Relaxed crystal structures

CsEr6CI12 (R-3), relaxed in HSE06:
{"group": "R-3", "cell": {"a": 11.231, "c": 20.561}, "sites": [["Cs", "3a", 0, 0, 0], ["Er", "18f", 0.0392, 0.1966, 0.4307], ["C", "3b", 0, 0, 0.5], ["I", "18f", 0.0438, 0.2364, 0.6691], ["I", "18f", 0.056, 0.2448, 0.1645]]}

Tb7RhI12 (R-3), relaxed in HSE06:
{"group": "R-3", "cell": {"a": 15.692, "c": 10.99}, "sites": [["Tb", "3a", 0, 0, 0], ["Tb", "18f", 0.042, 0.1575, 0.3634], ["Rh", "3b", 0, 0, 0.5], ["I", "18f", 0.0178, 0.5861, 0.1549], ["I", "18f", 0.0483, 0.1753, 0.838]]}

Li3AlH6 (R-3), relaxed in HSE06:
{"group": "R-3", "cell": {"a": 7.969, "c": 9.413}, "sites": [["Li", "18f", 0.0437, 0.2685, 0.2076], ["Al", "3a", 0, 0, 0], ["Al", "3b", 0, 0, 0.5], ["H", "18f", 0.0226, 0.1833, 0.8882], ["H", "18f", 0.0271, 0.1956, 0.4002]]}

NaLa6OsI12 (R-3), relaxed in HSE06:
{"group": "R-3", "cell": {"a": 16.379, "c": 11.309}, "sites": [["Na", "3a", 0, 0, 0], ["La", "18f", 0.042, 0.1597, 0.3525], ["Os", "3b", 0, 0, 0.5], ["I", "18f", 0.0223, 0.5855, 0.1602], ["I", "18f", 0.0472, 0.1763, 0.8291]]}

Tb7RhBr12 (R-3), relaxed in HSE06:
{"group": "R-3", "cell": {"a": 14.85, "c": 10.459}, "sites": [["Tb", "3a", 0, 0, 0], ["Tb", "18f", 0.0416, 0.1644, 0.358], ["Rh", "3b", 0, 0, 0.5], ["Br", "18f", 0.0193, 0.5845, 0.1536], ["Br", "18f", 0.0451, 0.1694, 0.8389]]}

Er7IrI12 (R-3), relaxed in HSE06:
{"group": "R-3", "cell": {"a": 15.572, "c": 10.863}, "sites": [["Er", "3a", 0, 0, 0], ["Er", "18f", 0.0422, 0.1567, 0.3637], ["Ir", "3b", 0, 0, 0.5], ["I", "18f", 0.0181, 0.5859, 0.1544], ["I", "18f", 0.0489, 0.1752, 0.839]]}

Ca3UO6 (R-3), relaxed in HSE06:
{"group": "R-3", "cell": {"a": 9.614, "c": 11.399}, "sites": [["Ca", "18f", 0.0382, 0.2673, 0.2112], ["U", "3a", 0, 0, 0], ["U", "3b", 0, 0, 0.5], ["O", "18f", 0.0259, 0.18, 0.8875], ["O", "18f", 0.0306, 0.1978, 0.4058]]}
